Relaxed surfaces of NbTi4C3N2 (R3m)

Miller indices refer to the conventional cell with roughly a = 3.1 Å, c = 37.5 Å. A slab's termination, or an adsorbate's site, needn't be the most stable one. Unless it was free, the lattice is the bulk crystal's, which may come from another functional.

A (1 0 -1 10) slab (15 C, 10 N, 5 Nb and 20 Ti atoms), relaxed in r2SCAN with the first 10 atoms held:
50
Lattice="3.0589 0 0 0 15.2878 0 0 0 23.5282" pbc="T T F"
C 0 9.231 11.715
Ti 1.529 10.722 11.742
N 0 12.263 11.733
Ti 1.529 1.489 11.784
C 0 2.978 11.813
Ti 1.529 4.523 11.802
C 0 6.047 11.805
Nb 1.529 7.632 11.765
Ti 1.529 13.749 11.764
N 0 15.235 11.794
C 0 6.158 7.339
C 0 2.963 7.387
Nb 1.529 4.518 7.499
Ti 1.529 7.675 7.515
N 0 9.253 7.453
N 0 12.178 7.498
C 0 15.188 7.47
Ti 1.529 1.439 7.559
Ti 1.529 10.732 7.618
Ti 1.529 13.732 7.626
C 1.529 7.686 9.53
C 1.529 1.458 9.625
C 1.529 4.505 9.565
Nb 0 6.099 9.629
Ti 0 9.174 9.618
N 1.529 10.731 9.595
Ti 0 12.237 9.629
N 1.529 13.727 9.639
Ti 0 2.975 9.663
Ti 0 15.254 9.664
N 1.529 1.482 13.946
Ti 0 3.027 13.886
Ti 0 6.068 13.926
Nb 0 9.169 13.92
C 1.529 10.761 13.936
Ti 0 12.258 13.9
N 1.529 13.772 13.899
Ti 0 15.246 13.886
C 1.529 4.515 13.978
C 1.529 7.583 14.002
Ti 1.529 1.487 15.902
Ti 1.529 13.786 15.921
N 0 0.038 16.029
Ti 1.529 4.535 15.994
Nb 1.529 10.74 16.031
N 0 2.945 16.054
Ti 1.529 7.585 16.05
C 0 12.322 16.133
C 0 6.012 16.151
C 0 9.134 16.193
